Relaxed point defects in CuInGeTe4 (I-4)

Each is one defect in a periodic cell, named by the atoms that it adds and removes. Nearby atoms may have rearranged, and its site needn't be the most stable one. Unless it was free, the lattice is the bulk crystal's, which may come from another functional.

One Te vacancy (Cu8Ge8In8Te31, charge +2), relaxed in r2SCAN+rVV10:
55
Lattice="-12.3026 0 0 0 -12.3026 0 -6.1513 -6.1513 11.5808" pbc="T T T"
In -3.053 -9.187 0.044
In -9.183 -3.101 0.037
In -3.059 -3.041 0.026
Cu -12.329 -6.148 0.073
Cu -6.075 -0.085 0.098
Te -4.665 -4.804 1.504
Te -4.634 -10.91 1.594
Te -10.8 -4.773 1.604
Te -7.62 -1.413 1.619
Te -1.499 -1.32 1.642
Te -1.43 -7.578 1.665
Te -7.654 -7.447 1.658
Ge -12.244 -9.383 2.886
Ge -6.127 -9.215 2.91
Ge -12.276 -3.051 2.919
Ge -6.142 -3.137 2.902
Te -4.456 -13.929 4.217
Te -10.606 -13.822 4.231
Te -7.919 -10.654 4.158
Te -4.431 -7.679 4.209
Te -14.006 -4.558 4.206
Te -14.039 -10.691 4.322
Te -10.645 -7.787 4.262
Te -7.865 -4.561 4.266
In -6.237 -12.326 5.676
Cu -9.231 -15.321 5.788
In -12.316 -12.288 5.847
Cu -9.207 -9.201 5.825
Cu -3.111 -9.127 5.811
In -12.32 -6.151 5.788
In -6.165 -6.138 5.825
Cu -15.368 -3.082 5.797
Te -4.633 -10.595 7.218
Te -10.717 -4.417 7.317
Te -13.918 -14.015 7.403
Te -7.727 -13.982 7.367
Te -10.706 -10.578 7.379
Te -13.874 -7.85 7.386
Te -7.723 -7.848 7.397
Te -4.563 -4.427 7.365
Ge -15.47 -12.267 8.623
Ge -9.216 -12.267 8.7
Ge -15.412 -6.157 8.672
Ge -9.22 -6.1 8.674
Te -7.493 -16.918 10.011
Te -17.145 -13.78 10.042
Te -10.894 -13.799 10.013
Te -13.717 -10.857 9.972
Te -17.028 -7.755 9.964
Te -10.886 -7.621 10.005
Te -13.616 -17.13 10.06
Te -7.495 -10.812 10.053
In -14.928 -15.01 11.176
Cu -6.484 -6.548 11.246
Cu -12.347 -12.33 11.547

One Te vacancy (Cu8Ge8In8Te31, charge -2), relaxed in r2SCAN+rVV10:
55
Lattice="-12.3026 0 0 0 -12.3026 0 -6.1513 -6.1513 11.5808" pbc="T T T"
Cu -0.061 -6.19 0.04
In -3.007 -9.158 0.097
In -9.885 -9.971 0.456
Te -7.756 -7.766 1.273
Te -10.836 -4.741 1.537
Te -7.6 -1.364 1.537
Te -1.465 -1.295 1.545
Te -4.646 -10.908 1.577
Te -4.693 -4.783 1.569
Te -1.363 -7.626 1.721
Ge -11.999 -9.512 2.781
Ge -6.203 -9.152 2.794
Ge -6.169 -3.074 2.92
Ge -12.246 -2.995 2.877
Te -4.437 -13.875 4.22
Te -10.576 -13.783 4.216
Te -7.875 -10.645 4.175
Te -4.465 -7.754 4.201
Te -10.525 -7.659 4.193
Te -7.899 -4.593 4.2
Te -13.944 -4.475 4.207
Te -14.039 -10.705 4.252
In -6.147 -12.229 5.738
In -12.219 -6.121 5.728
Cu -9.243 -15.357 5.775
Cu -15.349 -15.336 5.805
In -12.376 -12.266 5.791
Cu -3.139 -9.247 5.817
Cu -9.189 -9.147 5.8
In -6.13 -6.134 5.757
Te -7.691 -13.976 7.311
Te -10.688 -10.587 7.322
Te -13.863 -7.814 7.261
Te -4.547 -4.435 7.343
Te -13.862 -14.01 7.422
Te -4.603 -10.607 7.428
Te -7.686 -7.816 7.396
Te -10.745 -4.378 7.4
Ge -15.242 -6.075 8.648
Ge -9.202 -12.283 8.662
Ge -9.191 -6.077 8.662
Ge -15.425 -12.356 8.759
Te -16.934 -7.633 9.936
Te -7.486 -16.876 10.006
Te -10.861 -13.757 10.049
Te -13.662 -10.81 9.97
Te -10.912 -7.548 9.985
Te -13.806 -16.845 10.144
Te -7.539 -10.818 10.07
Te -16.975 -13.818 10.229
Cu -6.303 -6.384 11.292
Cu -12.298 -18.37 11.535
Cu -12.334 -12.31 11.579
In -15.325 -9.241 11.578
In -9.268 -9.192 11.579

One Te vacancy (Cu8Ge8In8Te31, charge -1, atomic moments summing to 0.7 μB), relaxed in r2SCAN+rVV10:
55
Lattice="-12.3026 0 0 0 -12.3026 0 -6.1513 -6.1513 11.5808" pbc="T T T"
Cu -0.049 -6.14 0.044
In -9.172 -3.095 0.014
In -3.019 -9.169 0.091
In -9.793 -9.655 0.474
Te -7.711 -7.677 1.382
Te -4.687 -4.808 1.543
Te -4.627 -10.919 1.603
Te -10.815 -4.746 1.565
Te -7.588 -1.387 1.564
Te -1.506 -1.3 1.564
Te -1.384 -7.58 1.692
Ge -11.954 -9.393 2.676
Ge -6.187 -9.186 2.829
Ge -6.157 -3.115 2.908
Ge -12.26 -3 2.867
Te -4.453 -13.92 4.226
Te -10.581 -13.803 4.209
Te -7.883 -10.662 4.183
Te -13.878 -10.63 4.191
Te -10.52 -7.689 4.205
Te -4.465 -7.749 4.208
Te -7.877 -4.585 4.235
Te -13.964 -4.485 4.189
In -6.167 -12.279 5.725
In -12.268 -6.151 5.707
Cu -15.349 -15.368 5.81
Cu -9.258 -15.354 5.78
In -12.337 -12.27 5.799
Cu -15.337 -9.204 5.756
Cu -9.195 -9.183 5.816
In -6.13 -6.145 5.794
Te -7.717 -13.985 7.323
Te -4.525 -10.633 7.304
Te -13.851 -7.813 7.322
Te -13.853 -14.023 7.398
Te -10.692 -10.593 7.359
Te -7.711 -7.823 7.409
Te -10.787 -4.399 7.359
Te -4.545 -4.44 7.367
Ge -15.414 -12.366 8.723
Ge -9.198 -12.287 8.683
Ge -15.294 -6.096 8.693
Ge -9.236 -6.084 8.651
Te -7.521 -16.889 9.987
Te -10.869 -13.792 10.028
Te -13.683 -10.834 9.975
Te -7.525 -10.792 10.04
Te -16.966 -7.672 9.959
Te -10.932 -7.552 9.999
Te -13.859 -16.876 10.241
Te -17.061 -13.796 10.156
Cu -6.391 -6.434 11.26
Cu -12.324 -12.326 11.543
Cu -12.292 -18.382 11.579
In -9.265 -9.195 11.568

One Cu vacancy (Cu7Ge8In8Te32, charge -1), loosely relaxed in r2SCAN+rVV10:
55
Lattice="-12.3026 0 0 0 -12.3026 0 -6.1513 -6.1513 11.5808" pbc="T T T"
Cu -12.301 -6.152 0.003
Cu -6.153 -6.149 0.014
Cu -6.143 -0.007 0.005
Te -11.086 -10.854 1.332
Te -1.268 -1.46 1.342
Te -4.655 -10.914 1.57
Te -7.665 -7.544 1.558
Te -1.543 -7.451 1.587
Te -10.754 -4.842 1.582
Te -4.638 -4.786 1.583
Te -7.632 -1.392 1.57
Ge -6.18 -9.25 2.881
Ge -12.298 -9.156 2.866
Ge -12.31 -3.137 2.851
Ge -6.122 -3.062 2.887
Te -10.62 -13.918 4.184
Te -4.406 -13.882 4.218
Te -13.991 -10.684 4.185
Te -7.893 -10.73 4.21
Te -4.492 -7.762 4.228
Te -10.577 -7.735 4.25
Te -14.005 -4.559 4.244
Te -7.816 -4.545 4.224
In -12.303 -12.299 5.733
Cu -15.375 -15.374 5.816
In -6.148 -12.301 5.78
Cu -9.215 -9.234 5.813
Cu -3.082 -9.239 5.777
In -12.293 -6.148 5.789
In -6.152 -6.147 5.823
Cu -9.237 -3.076 5.772
Te -13.878 -7.869 7.337
Te -10.723 -4.438 7.35
Te -13.875 -13.971 7.361
Te -7.718 -14.049 7.358
Te -10.717 -10.633 7.35
Te -4.59 -10.561 7.372
Te -7.734 -7.845 7.395
Te -4.554 -4.452 7.387
Ge -15.385 -12.272 8.673
Ge -9.21 -12.328 8.669
Ge -15.331 -6.155 8.693
Ge -9.254 -6.137 8.717
Te -13.62 -16.942 9.999
Te -17.054 -13.77 10.006
Te -10.917 -13.785 10.023
Te -13.689 -10.801 10.032
Te -7.547 -10.831 10.012
Te -10.984 -7.67 9.982
Te -17.019 -7.387 10.215
Te -7.555 -17.213 10.265
In -15.379 -15.421 11.568
In -9.186 -15.366 11.571
In -15.422 -9.219 11.574
In -9.252 -9.209 11.573

One Ge vacancy (Cu8Ge7In8Te32, charge -4), relaxed in r2SCAN+rVV10:
55
Lattice="-12.3026 0 0 0 -12.3026 0 -6.1513 -6.1513 11.5808" pbc="T T T"
Cu -6.171 -12.279 0.041
In -3.04 -9.068 0.032
In -3.05 -3.164 0.043
In -9.206 -3.028 0.009
Cu -12.096 -0.128 0.031
In -9.269 -9.428 0.101
Te -7.582 -7.604 1.49
Te -10.865 -4.751 1.497
Te -4.612 -10.888 1.57
Te -11.129 -10.677 1.572
Te -1.789 -7.211 1.577
Te -1.428 -1.407 1.563
Te -7.713 -1.305 1.621
Te -4.408 -5.032 1.655
Ge -6.13 -3.154 2.764
Ge -6.166 -9.263 2.91
Ge -12.266 -3.074 2.945
Te -4.438 -13.913 4.149
Te -10.327 -7.596 4.134
Te -13.753 -10.267 4.165
Te -7.935 -4.562 4.15
Te -10.644 -13.847 4.308
Te -7.896 -10.705 4.264
Te -4.542 -7.798 4.339
Te -13.893 -4.561 4.337
In -12.543 -12.168 5.636
In -6.157 -12.381 5.725
In -12.113 -6.347 5.69
Cu -3.188 -9.427 5.78
Cu -9.177 -9.097 5.826
In -6.28 -6.115 5.79
Cu -9.29 -3.134 5.821
Cu -3.104 -3.071 5.776
Te -10.7 -10.641 7.222
Te -13.967 -7.872 7.222
Te -7.739 -14.06 7.349
Te -13.922 -13.965 7.338
Te -4.569 -4.466 7.344
Te -4.643 -10.678 7.4
Te -10.794 -4.505 7.402
Te -7.706 -7.817 7.501
Ge -9.257 -12.296 8.612
Ge -15.404 -12.331 8.746
Ge -15.264 -6.121 8.666
Ge -9.277 -6.134 8.769
Te -10.953 -13.845 9.868
Te -7.537 -10.755 9.871
Te -17.002 -7.663 9.911
Te -13.585 -16.874 10.009
Te -13.645 -10.837 10.075
Te -10.963 -7.694 10.097
Te -7.562 -17.073 10.199
Te -17.043 -13.78 10.157
Cu -6.311 -12.251 11.545
Cu -12.16 -12.362 11.572

One Ge vacancy (Cu8Ge7In8Te32, charge -3, atomic moments summing to 0.6 μB), loosely relaxed in r2SCAN+rVV10:
55
Lattice="-12.3026 0 0 0 -12.3026 0 -6.1513 -6.1513 11.5808" pbc="T T T"
Cu -6.158 -12.28 0.047
In -3.057 -9.116 0.033
Cu -6.022 -6.289 0.013
In -3.011 -3.166 0.024
In -9.205 -3.065 0.025
In -9.224 -9.363 0.082
Te -11.165 -10.655 1.426
Te -1.83 -7.162 1.511
Te -4.623 -10.896 1.607
Te -7.635 -7.555 1.59
Te -4.31 -5.129 1.602
Te -10.834 -4.793 1.571
Te -1.448 -1.401 1.599
Te -7.705 -1.325 1.609
Ge -6.092 -3.199 2.674
Ge -6.158 -9.235 2.93
Ge -12.253 -3.068 2.943
Te -13.739 -10.28 4.149
Te -10.934 -8.1 4.109
Te -4.49 -13.943 4.159
Te -7.871 -4.511 4.188
Te -10.626 -13.824 4.286
Te -7.883 -10.686 4.262
Te -13.903 -4.519 4.345
Te -4.509 -7.778 4.351
In -6.15 -12.351 5.746
In -12.48 -12.17 5.671
In -12.147 -6.276 5.717
Cu -3.121 -15.35 5.807
Cu -9.223 -15.346 5.807
Cu -15.337 -9.293 5.834
Cu -9.288 -9.1 5.753
In -6.226 -6.085 5.797
Te -13.92 -13.94 7.329
Te -10.694 -10.645 7.283
Te -4.56 -10.647 7.348
Te -13.892 -7.806 7.343
Te -10.727 -4.484 7.32
Te -7.691 -14.044 7.392
Te -7.783 -7.801 7.366
Te -4.593 -4.425 7.393
Ge -9.255 -12.332 8.641
Ge -15.327 -6.11 8.705
Ge -15.367 -12.286 8.757
Ge -9.26 -6.123 8.753
Te -7.517 -10.745 9.826
Te -10.964 -13.912 9.868
Te -17.037 -7.727 9.909
Te -13.593 -16.895 10.005
Te -13.597 -10.84 10.109
Te -10.934 -7.676 10.102
Te -7.537 -17.069 10.187
Te -17.019 -13.726 10.161
Cu -6.285 -12.18 11.546
Cu -18.302 -6.352 11.574

One In vacancy (Cu8Ge8In7Te32, charge -3), relaxed in r2SCAN+rVV10:
55
Lattice="-12.3026 0 0 0 -12.3026 0 -6.1513 -6.1513 11.5808" pbc="T T T"
Cu -12.297 -12.293 0.039
Cu -12.295 -6.171 0.007
Cu -6.153 0 0
In -9.268 -9.237 0.059
In -3.047 -3.062 0.057
Te -4.559 -10.943 1.539
Te -1.5 -7.55 1.546
Te -10.792 -4.745 1.525
Te -7.562 -7.57 1.568
Te -4.732 -4.748 1.573
Te -1.462 -1.38 1.638
Te -7.719 -1.345 1.561
Te -10.839 -10.925 1.653
Ge -6.083 -9.283 2.899
Ge -6.209 -3.027 2.899
Ge -12.421 -9.276 3.034
Ge -12.188 -3.031 3.006
Te -10.603 -7.679 4.137
Te -13.994 -4.606 4.139
Te -4.451 -13.916 4.233
Te -7.84 -10.681 4.237
Te -7.909 -4.512 4.242
Te -4.414 -7.796 4.277
Te -10.98 -13.77 4.659
Te -13.62 -10.836 4.699
Cu -9.25 -15.258 5.779
In -6.151 -12.306 5.8
Cu -15.375 -9.365 5.805
Cu -9.326 -9.195 5.781
In -12.308 -6.158 5.752
In -6.17 -6.15 5.771
Cu -15.251 -3.084 5.778
Te -13.806 -13.632 6.909
Te -10.811 -10.943 6.873
Te -13.911 -7.852 7.342
Te -7.774 -7.875 7.348
Te -10.705 -4.465 7.336
Te -4.526 -4.427 7.308
Te -7.703 -13.993 7.408
Te -4.625 -10.618 7.433
Ge -9.259 -12.154 8.537
Ge -15.363 -12.432 8.578
Ge -9.292 -6.204 8.684
Ge -15.318 -6.087 8.672
Te -10.914 -13.743 9.897
Te -13.696 -10.859 9.946
Te -7.563 -17.028 9.999
Te -13.645 -16.874 10.033
Te -17.094 -13.835 10.045
Te -10.969 -7.727 10.023
Te -17.043 -7.557 9.99
Te -7.54 -10.808 10.065
In -9.235 -15.315 11.492
Cu -12.293 -12.323 11.527
In -15.366 -9.242 11.504

One interstitial Te atom (Cu8Ge8In8Te33, charge -2), relaxed in r2SCAN+rVV10:
57
Lattice="-12.3026 0 0 0 -12.3026 0 -6.1513 -6.1513 11.5808" pbc="T T T"
In -3.029 -9.136 0.041
Cu -5.966 -6.156 0.079
In -3.165 -3.248 0.051
Te -6.319 -2.876 1.173
Te -4.746 -10.909 1.434
Te -7.61 -7.609 1.428
Te -10.796 -4.716 1.438
Te -1.429 -1.471 1.408
Te -8.183 -0.817 1.436
Te -10.863 -10.914 1.548
Te -1.396 -7.578 1.675
Te -4.239 -5.238 1.768
Ge -6.175 -9.253 2.862
Ge -12.264 -3.08 2.851
Ge -12.258 -9.259 3.16
Ge -5.619 -3.614 3.591
Te -14.216 -10.96 4.113
Te -10.349 -7.483 4.13
Te -10.611 -13.913 4.244
Te -4.06 -13.595 4.172
Te -8.091 -4.918 4.186
Te -7.832 -10.671 4.289
Te -4.505 -7.829 4.291
Te -13.905 -4.519 4.28
In -12.41 -12.334 5.745
In -6.006 -12.322 5.688
Cu -9.219 -3.198 5.719
Cu -15.278 -15.26 5.788
Cu -15.361 -9.368 5.765
Cu -9.249 -9.116 5.783
In -6.317 -6.282 5.807
In -12.171 -6.156 5.765
Te -4.598 -4.454 7.127
Te -7.685 -14.04 7.181
Te -13.836 -7.906 7.239
Te -10.767 -10.589 7.258
Te -4.604 -10.601 7.4
Te -10.762 -4.369 7.392
Te -13.816 -14.013 7.478
Te -7.808 -7.899 7.516
Ge -9.182 -12.301 8.522
Ge -15.404 -6.148 8.464
Ge -15.383 -12.294 8.703
Ge -9.257 -6.065 8.701
Te -13.767 -16.856 9.724
Te -17.19 -7.549 9.742
Te -10.847 -13.74 9.948
Te -7.528 -16.871 9.993
Te -17.126 -13.806 9.96
Te -7.542 -10.856 9.964
Te -10.88 -7.508 10.122
Te -13.777 -10.851 10.185
Cu -12.546 -18.229 11.438
In -15.449 -15.448 11.498
In -15.548 -8.982 11.476
Cu -6.13 -6.121 11.472
Cu -6.181 -12.343 11.56

One interstitial Te atom (Cu8Ge8In8Te33, charge -1, atomic moments summing to 0.7 μB), relaxed in r2SCAN+rVV10:
57
Lattice="-12.3026 0 0 0 -12.3026 0 -6.1513 -6.1513 11.5808" pbc="T T T"
In -3.061 -9.156 0.041
Cu -6.362 -0.073 0.004
Cu -6.014 -6.149 0.072
Te -6.294 -2.599 1.151
Te -7.599 -7.622 1.444
Te -10.832 -4.739 1.426
Te -1.449 -1.452 1.389
Te -4.73 -10.954 1.459
Te -10.884 -10.885 1.546
Te -8.403 -0.836 1.517
Te -1.421 -7.589 1.66
Te -4.321 -5.125 1.732
Ge -12.308 -3.094 2.826
Ge -6.168 -9.281 2.862
Ge -12.277 -9.235 3.188
Ge -5.622 -3.484 3.59
Te -14.216 -10.968 4.134
Te -10.354 -7.464 4.113
Te -8.058 -4.872 4.13
Te -10.648 -13.954 4.245
Te -4.011 -13.537 4.224
Te -7.814 -10.682 4.311
Te -4.487 -7.838 4.254
Te -13.942 -4.514 4.275
In -12.178 -6.133 5.745
Cu -9.207 -3.208 5.706
Cu -15.261 -15.239 5.816
In -12.416 -12.358 5.76
In -5.983 -12.303 5.751
Cu -3.074 -9.368 5.765
Cu -9.26 -9.107 5.755
In -6.285 -6.26 5.756
Te -4.588 -4.436 7.135
Te -7.686 -14.048 7.181
Te -10.755 -10.608 7.233
Te -13.842 -7.887 7.213
Te -10.754 -4.364 7.387
Te -13.783 -14.041 7.528
Te -4.56 -10.595 7.456
Te -7.792 -7.887 7.457
Ge -9.194 -12.321 8.519
Ge -15.386 -6.136 8.462
Ge -15.321 -12.285 8.743
Ge -9.224 -6.055 8.662
Te -17.211 -7.518 9.708
Te -13.703 -17.001 9.873
Te -7.517 -10.896 9.933
Te -7.537 -16.871 10.002
Te -17.073 -13.818 9.962
Te -10.866 -13.736 9.968
Te -10.878 -7.586 9.986
Te -13.72 -10.782 10.202
In -15.626 -9.021 11.422
In -15.416 -15.459 11.507
Cu -6.183 -12.392 11.547
Cu -6.129 -6.114 11.472
In -9.26 -9.398 11.563

One interstitial Ge atom (Cu8Ge9In8Te32, charge +4), relaxed in r2SCAN+rVV10:
57
Lattice="-12.3026 0 0 0 -12.3026 0 -6.1513 -6.1513 11.5808" pbc="T T T"
Cu -6.142 -12.297 0.026
Cu -0.008 -12.305 0.015
Te -1.417 -7.618 1.375
Te -4.738 -4.684 1.378
Te -4.63 -10.962 1.592
Te -10.823 -10.911 1.552
Te -7.682 -7.495 1.567
Te -10.782 -4.793 1.579
Te -7.63 -1.389 1.561
Te -1.535 -1.326 1.573
Ge -6.216 -9.269 2.778
Ge -12.258 -3.011 2.773
Ge -3.078 -6.153 2.912
Ge -12.246 -9.275 3.002
Ge -6.204 -3.02 2.996
Te -10.628 -13.91 4.222
Te -4.425 -13.874 4.214
Te -14.014 -10.743 4.206
Te -7.834 -10.686 4.223
Te -10.548 -7.716 4.208
Te -7.884 -4.589 4.197
Te -4.532 -7.851 4.421
Te -13.888 -4.49 4.412
Cu -3.149 -15.338 5.842
In -12.305 -12.3 5.809
In -6.155 -12.316 5.798
Cu -9.233 -9.226 5.783
Cu -9.234 -3.092 5.768
Cu -15.279 -9.308 5.859
In -12.201 -6.308 5.933
In -6.236 -6.017 5.919
Te -7.74 -14.034 7.338
Te -10.723 -10.583 7.35
Te -13.876 -14.018 7.378
Te -4.582 -10.601 7.368
Te -13.904 -7.886 7.448
Te -7.74 -7.874 7.361
Te -10.716 -4.436 7.361
Te -4.58 -4.399 7.448
Ge -9.223 -12.303 8.624
Ge -15.362 -12.291 8.676
Ge -9.233 -6.156 8.678
Ge -15.391 -6.137 8.729
Te -10.967 -13.773 9.911
Te -7.484 -10.831 9.928
Te -13.658 -16.976 10.029
Te -7.521 -16.98 10.018
Te -17.079 -13.777 9.991
Te -13.675 -10.803 10.012
Te -17.106 -7.631 10.02
Te -10.951 -7.618 10.011
In -9.388 -15.462 11.433
In -9.087 -9.136 11.42
In -15.372 -15.373 11.546
Cu -12.347 -12.392 11.527
Cu -18.404 -12.226 11.542
In -15.393 -9.219 11.556

One interstitial Ge atom (Cu8Ge9In8Te32, charge +2), relaxed in r2SCAN+rVV10:
57
Lattice="-12.3026 0 0 0 -12.3026 0 -6.1513 -6.1513 11.5808" pbc="T T T"
Te -1.459 -7.563 1.383
Te -4.671 -4.764 1.449
Te -10.866 -10.866 1.516
Te -7.582 -1.45 1.496
Te -4.671 -11.01 1.597
Te -7.7 -7.558 1.6
Te -10.751 -4.742 1.586
Te -1.485 -1.292 1.606
Ge -6.402 -9.461 2.835
Ge -12.056 -2.844 2.832
Ge -12.289 -9.21 2.945
Ge -6.155 -3.072 2.95
Ge -3.047 -6.192 3.221
Te -4.46 -13.864 4.223
Te -10.393 -13.686 4.243
Te -8.063 -10.928 4.23
Te -14.003 -10.703 4.216
Te -10.579 -7.723 4.235
Te -7.882 -4.545 4.219
Te -4.782 -8.065 4.345
Te -13.709 -4.228 4.321
Cu -9.199 -15.324 5.816
Cu -3.13 -15.312 5.817
In -12.27 -12.274 5.796
In -6.2 -12.317 5.826
Cu -15.355 -9.29 5.825
Cu -9.262 -9.283 5.784
In -12.257 -6.17 5.836
In -6.228 -6.102 5.83
Te -13.855 -14.015 7.342
Te -7.728 -7.904 7.324
Te -13.913 -7.839 7.342
Te -4.576 -4.433 7.337
Te -7.707 -14.034 7.447
Te -10.749 -10.57 7.418
Te -4.566 -10.631 7.379
Te -10.692 -4.444 7.358
Ge -9.221 -6.19 8.644
Ge -15.35 -12.323 8.667
Ge -9.233 -12.293 8.675
Ge -15.386 -6.132 8.678
Te -13.669 -16.98 10.018
Te -7.548 -16.98 9.982
Te -17.076 -13.758 9.994
Te -10.965 -13.787 9.956
Te -13.654 -10.839 9.996
Te -7.505 -10.794 9.965
Te -10.923 -7.664 9.986
Te -17.085 -7.611 10.006
In -9.379 -15.479 11.493
In -15.387 -15.358 11.529
Cu -18.389 -12.174 11.549
In -15.368 -9.247 11.502
In -9.099 -9.136 11.526
Cu -12.274 -6.175 11.544
Cu -12.362 -12.421 11.568
Cu -6.177 -6.141 11.555

One interstitial In atom (Cu8Ge8In9Te32, charge +3), loosely relaxed in r2SCAN+rVV10:
57
Lattice="-12.3026 0 0 0 -12.3026 0 -6.1513 -6.1513 11.5808" pbc="T T T"
Cu -12.296 -12.303 0.025
Cu -6.148 -12.297 0.018
Te -1.342 -7.7 1.321
Te -4.819 -4.602 1.326
Te -4.639 -10.957 1.592
Te -10.775 -10.948 1.57
Te -7.681 -7.505 1.576
Te -10.785 -4.797 1.577
Te -7.678 -1.345 1.552
Te -1.515 -1.338 1.585
Ge -6.219 -9.272 2.81
Ge -12.249 -3.026 2.806
In -3.082 -6.155 2.872
Ge -12.233 -9.304 2.975
Ge -6.224 -2.979 2.968
Te -10.605 -13.898 4.224
Te -4.44 -13.863 4.227
Te -14.011 -10.747 4.204
Te -7.856 -10.713 4.22
Te -10.559 -7.724 4.206
Te -7.884 -4.568 4.189
Te -4.583 -7.892 4.473
Te -13.856 -4.433 4.469
In -12.296 -12.307 5.802
In -6.162 -12.294 5.812
Cu -9.233 -9.232 5.779
Cu -9.23 -3.085 5.78
Cu -3.176 -15.294 5.882
Cu -15.261 -9.337 5.875
In -12.196 -6.282 5.922
In -6.253 -6.025 5.907
Te -10.727 -10.581 7.35
Te -13.864 -14.001 7.388
Te -7.736 -14.027 7.351
Te -4.571 -10.611 7.388
Te -13.886 -7.883 7.433
Te -7.747 -7.879 7.361
Te -10.703 -4.436 7.374
Te -4.585 -4.418 7.435
Ge -9.23 -12.3 8.631
Ge -15.365 -12.303 8.675
Ge -9.224 -6.16 8.671
Ge -15.385 -6.146 8.717
Te -10.96 -13.768 9.938
Te -7.501 -10.829 9.948
Te -13.66 -16.975 10.019
Te -7.516 -17.001 10.009
Te -17.059 -13.788 9.978
Te -13.694 -10.804 9.991
Te -17.103 -7.63 10.013
Te -10.943 -7.606 10
In -9.365 -15.482 11.43
In -9.101 -9.118 11.431
Cu -12.396 -12.395 11.506
Cu -18.368 -12.221 11.506
In -15.376 -15.383 11.553
In -15.392 -9.219 11.554

One interstitial In atom (Cu8Ge8In9Te32, charge +1), loosely relaxed in r2SCAN+rVV10:
57
Lattice="-12.3026 0 0 0 -12.3026 0 -6.1513 -6.1513 11.5808" pbc="T T T"
In -9.172 -9.167 0.011
Te -1.349 -7.706 1.258
Te -4.808 -4.604 1.278
Te -7.627 -1.411 1.436
Te -10.833 -10.911 1.474
Te -4.658 -10.987 1.622
Te -10.783 -4.775 1.609
Te -7.66 -7.544 1.682
Te -1.486 -1.334 1.682
Ge -12.253 -9.28 2.934
In -3.079 -6.169 2.86
Ge -6.204 -3.003 2.928
Ge -6.354 -9.446 3.033
Ge -12.069 -2.905 3.036
Te -4.481 -13.861 4.238
Te -8.208 -11.059 4.229
Te -13.991 -10.704 4.24
Te -10.588 -7.756 4.237
Te -7.883 -4.505 4.226
Te -10.263 -13.534 4.253
Te -4.571 -7.874 4.391
Te -13.908 -4.431 4.373
Cu -9.167 -15.255 5.825
In -12.211 -12.258 5.797
In -6.274 -12.327 5.811
Cu -9.295 -9.336 5.792
In -6.193 -6.042 5.833
Cu -3.195 -15.332 5.855
Cu -15.257 -9.246 5.879
In -12.292 -6.243 5.855
Te -13.835 -14.016 7.288
Te -4.574 -10.627 7.301
Te -7.727 -7.908 7.251
Te -10.697 -4.436 7.277
Te -4.622 -4.402 7.438
Te -7.688 -14.038 7.522
Te -10.782 -10.543 7.488
Te -13.873 -7.853 7.485
Ge -15.358 -12.324 8.587
Ge -9.209 -6.175 8.569
Ge -9.242 -12.283 8.695
Ge -15.401 -6.117 8.728
Te -13.659 -16.958 10.029
Te -7.539 -17.023 9.957
Te -17.008 -13.78 9.968
Te -10.965 -13.782 9.979
Te -13.715 -10.853 9.964
Te -7.502 -10.801 9.982
Te -17.106 -7.633 10.009
Te -10.887 -7.612 9.956
In -9.399 -15.557 11.449
Cu -12.435 -12.43 11.536
Cu -18.332 -12.201 11.499
In -15.425 -9.294 11.53
In -9.05 -9.05 11.495
Cu -12.241 -6.148 11.542
Cu -6.211 -6.189 11.577

One interstitial In atom (Cu8Ge8In9Te32, charge +2, atomic moments summing to 0.6 μB), loosely relaxed in r2SCAN+rVV10:
57
Lattice="-12.3026 0 0 0 -12.3026 0 -6.1513 -6.1513 11.5808" pbc="T T T"
Te -1.346 -7.704 1.286
Te -4.806 -4.601 1.314
Te -10.811 -10.926 1.506
Te -7.65 -1.384 1.482
Te -4.653 -10.995 1.599
Te -7.689 -7.523 1.637
Te -10.767 -4.783 1.589
Te -1.504 -1.313 1.637
Ge -6.307 -9.38 2.898
Ge -12.244 -9.294 2.95
In -3.073 -6.163 2.876
Ge -12.137 -2.939 2.894
Ge -6.218 -2.99 2.95
Te -4.462 -13.867 4.237
Te -10.425 -13.704 4.234
Te -8.034 -10.899 4.221
Te -14.001 -10.719 4.229
Te -10.578 -7.747 4.227
Te -7.881 -4.53 4.221
Te -4.588 -7.892 4.427
Te -13.866 -4.419 4.419
Cu -9.197 -15.306 5.813
In -12.254 -12.283 5.801
In -6.214 -12.311 5.819
Cu -9.264 -9.297 5.784
Cu -3.186 -15.321 5.867
Cu -15.264 -9.283 5.878
In -12.247 -6.262 5.887
In -6.218 -6.038 5.869
Te -13.852 -14.012 7.337
Te -4.573 -10.614 7.349
Te -7.734 -7.898 7.299
Te -10.697 -4.442 7.323
Te -10.755 -10.564 7.426
Te -4.61 -4.406 7.441
Te -7.715 -14.025 7.454
Te -13.884 -7.865 7.462
Ge -15.357 -12.311 8.628
Ge -9.215 -6.175 8.612
Ge -9.238 -12.285 8.684
Ge -15.398 -6.127 8.726
Te -13.662 -16.961 10.024
Te -7.533 -17.011 9.974
Te -17.036 -13.774 9.968
Te -10.968 -13.777 9.97
Te -13.688 -10.842 9.98
Te -7.499 -10.807 9.977
Te -17.105 -7.639 10.01
Te -10.911 -7.62 9.969
In -9.387 -15.528 11.441
Cu -12.412 -12.42 11.547
Cu -18.345 -12.203 11.512
In -15.396 -9.263 11.526
In -9.075 -9.077 11.474
In -15.356 -15.342 11.564
Cu -12.271 -6.155 11.554
Cu -6.184 -6.173 11.577
